Relaxed surfaces of ReCu2Cl6 (R-3)

Miller indices refer to the conventional cell with roughly a = 6.2 Å, c = 17.4 Å. A slab's termination, or an adsorbate's site, needn't be the most stable one. Unless it was free, the lattice is the bulk crystal's, which may come from another functional.

A (0001) slab with CO added as an adsorbate (1 C, 24 Cl, 8 Cu, 1 O and 4 Re atoms), relaxed in r2SCAN+rVV10 with the first 18 atoms held:
38
Lattice="6.2159 0 0 0 10.7662 0 0 0 23.0916" pbc="T T F"
Cl 1.931 0.059 6.049
Cl 2.224 3.679 6.048
Cl 5.039 5.442 6.049
Cl 5.332 9.062 6.048
Cl 5.217 1.628 6.05
Cl 2.109 7.011 6.05
Cu 0.021 3.589 6.324
Cu 3.129 8.972 6.324
Re 3.119 5.379 7.426
Re 0.011 10.762 7.426
Cl 0.895 1.71 8.816
Cl 4.149 3.751 8.814
Cl 1.191 5.297 8.816
Cl 4.003 7.093 8.816
Cl 1.042 9.134 8.814
Cl 4.299 10.68 8.816
Cu 3.111 1.788 8.875
Cu 0.003 7.171 8.875
Cu 3.113 1.804 11.738
Cu 0.013 7.185 11.703
Cl 5.331 1.885 11.781
Cl 1.921 3.67 11.771
Cl 5.19 5.226 11.756
Cl 2.224 7.264 11.77
Cl 5.036 9.055 11.775
Cl 2.08 10.602 11.795
Re 0.001 3.619 13.145
Re 3.11 8.955 13.161
Cu 0.01 0.01 14.274
Cl 0.999 1.988 14.55
Cl 4.262 3.538 14.493
Cl 0.906 5.336 14.499
Cl 4.148 7.303 14.5
Cl 4.021 10.65 14.548
Cl 1.201 8.911 14.557
Cu 3.101 5.386 15.296
C 3.068 5.374 17.117
O 3.037 5.361 18.249

A (0001) slab (24 Cl, 8 Cu and 4 Re atoms), relaxed in r2SCAN+rVV10 with the first 18 atoms held:
36
Lattice="6.2159 0 0 0 10.7662 0 0 0 23.0916" pbc="T T F"
Cl 1.931 0.059 6.049
Cl 2.224 3.679 6.048
Cl 5.039 5.442 6.049
Cl 5.332 9.062 6.048
Cl 5.217 1.628 6.05
Cl 2.109 7.011 6.05
Cu 0.021 3.589 6.324
Cu 3.129 8.972 6.324
Re 3.119 5.379 7.426
Re 0.011 10.762 7.426
Cl 0.895 1.71 8.816
Cl 4.149 3.751 8.814
Cl 1.191 5.297 8.816
Cl 4.003 7.093 8.816
Cl 1.042 9.134 8.814
Cl 4.299 10.68 8.816
Cu 3.111 1.788 8.875
Cu 0.003 7.171 8.875
Cu 3.109 1.796 11.715
Cu 0.001 7.179 11.716
Cl 5.325 1.874 11.775
Cl 1.92 3.669 11.775
Cl 5.179 5.216 11.776
Cl 2.218 7.258 11.775
Cl 5.029 9.053 11.776
Cl 2.071 10.599 11.778
Re 6.21 3.588 13.165
Re 3.102 8.971 13.166
Cu 3.092 5.379 14.276
Cu 6.2 10.762 14.272
Cl 1.004 1.956 14.542
Cl 4.289 3.525 14.542
Cl 0.888 5.289 14.542
Cl 4.113 7.339 14.542
Cl 1.182 8.908 14.543
Cl 3.996 10.671 14.544

A (0001) slab (24 Cl, 8 Cu and 4 Re atoms), relaxed in HSE06+D4 with the first 18 atoms held:
36
Lattice="6.2159 0 0 0 10.7662 0 0 0 23.0916" pbc="T T F"
Cl 1.931 0.059 6.049
Cl 2.224 3.679 6.048
Cl 5.039 5.442 6.049
Cl 5.332 9.062 6.048
Cl 5.217 1.628 6.05
Cl 2.109 7.011 6.05
Cu 0.021 3.589 6.324
Cu 3.129 8.972 6.324
Re 3.119 5.379 7.426
Re 0.011 10.762 7.426
Cl 0.895 1.71 8.816
Cl 4.149 3.751 8.814
Cl 1.191 5.297 8.816
Cl 4.003 7.093 8.816
Cl 1.042 9.134 8.814
Cl 4.299 10.68 8.816
Cu 3.111 1.788 8.875
Cu 0.003 7.171 8.875
Cl 5.317 1.887 11.858
Cl 1.874 3.692 11.859
Cl 5.143 5.196 11.86
Cl 2.209 7.27 11.858
Cl 4.982 9.076 11.859
Cl 2.035 10.579 11.86
Cu 3.077 1.8 11.966
Cu 6.185 7.183 11.966
Re 6.182 3.592 13.241
Re 3.074 8.975 13.241
Cu 6.177 0 14.36
Cu 3.069 5.384 14.36
Cl 0.995 1.989 14.624
Cl 4.279 3.5 14.625
Cl 0.833 5.289 14.624
Cl 4.103 7.372 14.624
Cl 1.171 8.883 14.625
Cl 3.941 10.672 14.624

A (0001) slab with CO added as an adsorbate (1 C, 24 Cl, 8 Cu, 1 O and 4 Re atoms), relaxed in HSE06+D4 with the first 18 atoms held:
38
Lattice="6.2159 0 0 0 10.7662 0 0 0 23.0916" pbc="T T F"
Cl 1.931 0.059 6.049
Cl 2.224 3.679 6.048
Cl 5.039 5.442 6.049
Cl 5.332 9.062 6.048
Cl 5.217 1.628 6.05
Cl 2.109 7.011 6.05
Cu 0.021 3.589 6.324
Cu 3.129 8.972 6.324
Re 3.119 5.379 7.426
Re 0.011 10.762 7.426
Cl 0.895 1.71 8.816
Cl 4.149 3.751 8.814
Cl 1.191 5.297 8.816
Cl 4.003 7.093 8.816
Cl 1.042 9.134 8.814
Cl 4.299 10.68 8.816
Cu 3.111 1.788 8.875
Cu 0.003 7.171 8.875
Cl 5.351 1.883 11.842
Cl 1.908 3.682 11.835
Cl 5.178 5.193 11.819
Cl 2.243 7.263 11.833
Cl 5.017 9.064 11.836
Cu 0.008 7.173 11.936
Cl 2.071 10.57 11.859
Cu 3.109 1.795 11.975
Re 0.001 3.607 13.198
Re 3.11 8.947 13.216
Cu 0.015 0.003 14.318
Cl 1.019 2.007 14.613
Cl 4.281 3.495 14.553
Cl 0.871 5.325 14.558
Cl 4.168 7.327 14.558
Cl 1.218 8.875 14.62
Cl 3.994 10.64 14.609
Cu 3.105 5.375 15.305
C 3.088 5.373 17.171
O 3.076 5.367 18.295
